Relaxed point defects in MnSiO3 (P-1)

Each is one defect in a periodic cell, named by the atoms that it adds and removes. Nearby atoms may have rearranged, and its site needn't be the most stable one. Unless it was free, the lattice is the bulk crystal's, which may come from another functional.

One Si vacancy (Mn20O60Si19, net moment 20 μB), relaxed in r2SCAN+U:
99
Lattice="-6.1239 -7.6156 -0.0213 -7.2876 7.6233 -0.0068 -14.0739 18.4944 -11.4095" pbc="T T T"
O -23.522 16.488 -11.388
O -16.954 16.576 -11.403
Mn -19.217 16.032 -11.188
O -21.012 17.202 -10.992
O -14.474 17.306 -10.969
Mn -19.714 24.028 -10.97
O -21.706 14.75 -10.361
O -15.098 14.831 -10.394
Si -22.222 16.268 -10.421
Si -15.667 16.311 -10.421
O -18.416 10.424 -9.967
O -15.922 19.647 -9.991
Si -17.555 19.808 -10.02
Mn -20.036 11.3 -9.92
O -15.129 12.265 -9.851
O -18.52 18.554 -9.785
Mn -20.613 18.946 -9.774
O -18.797 15.427 -9.351
O -12.173 15.52 -9.294
O -15.46 9.081 -8.92
O -16.128 16.783 -8.907
O -17.822 21.011 -8.903
O -19.603 12.951 -8.56
O -16.979 13.573 -8.47
Mn -15.142 13.616 -8.53
Mn -21.656 13.681 -8.408
Si -18.446 14.15 -8.416
Si -11.885 14.198 -8.415
O -13.132 13.161 -8.323
Mn -17.956 9.705 -8.078
Mn -18.527 17.147 -8.15
O -20.066 10.086 -7.757
O -13.322 10.092 -7.805
Si -14.583 9.111 -7.508
Si -15.209 16.714 -7.524
O -14.881 15.159 -7.209
O -17.592 7.232 -7.009
O -14.243 7.615 -7.036
O -18.566 14.982 -6.957
O -10.942 11.226 -6.923
O -17.671 11.24 -6.688
O -14.578 4.795 -6.559
O -15.594 9.76 -6.414
Mn -12.966 11.776 -6.408
O -8.877 9.745 -6.349
Mn -19.698 11.763 -6.346
O -15.148 12.379 -6.345
Si -9.541 11.259 -6.151
Si -16.219 11.22 -5.994
Si -17.848 7.187 -5.399
Si -11.18 7.14 -5.34
Mn -14.989 14.208 -5.246
Mn -14.441 6.642 -5.124
O -18.55 8.638 -5.095
O -12.248 5.97 -4.969
O -12.76 13.601 -5.014
O -9.683 7.003 -4.782
O -16.439 7.19 -4.636
O -11.61 8.592 -4.633
O -9.886 11.402 -4.565
O -12.662 3.154 -4.45
O -13.176 10.779 -4.549
O -9.092 3.463 -4.339
Si -12.255 1.679 -3.979
Si -12.833 9.374 -3.86
O -7.365 8.261 -3.696
O -14.064 8.34 -3.647
Mn -9.462 8.785 -3.534
Mn -8.897 1.253 -3.373
Mn -5.579 4.735 -3.19
Si -15.58 4.303 -3.112
Mn -12.377 4.749 -3.124
O -14.406 5.412 -3.098
O -7.572 5.3 -2.966
Si -8.762 4.205 -2.904
O -11.344 1.735 -2.598
O -9.649 -2.537 -2.534
O -10.134 5.025 -2.512
O -4.906 2.152 -2.395
O -15.303 2.92 -2.334
O -8.489 2.91 -1.965
Mn -7.326 7.174 -1.752
O -9.45 7.558 -1.802
Mn -6.724 -0.382 -1.685
O -8.848 -0.061 -1.696
O -12.019 6.508 -1.624
Si -10.42 6.323 -1.514
Si -9.807 -1.304 -1.423
O -11.417 -1.102 -1.343
O -12.466 3.694 -1.22
Si -11.735 2.244 -1.05
Si -5.288 2.445 -0.833
O -5.66 4.002 -0.699
O -12.986 1.294 -0.497
Mn -7.468 -5.148 -0.443
O -6.549 1.493 -0.412
O -10.445 2.198 -0.133
Mn -8.55 2.202 -0.129
O -3.909 2.028 -0.033
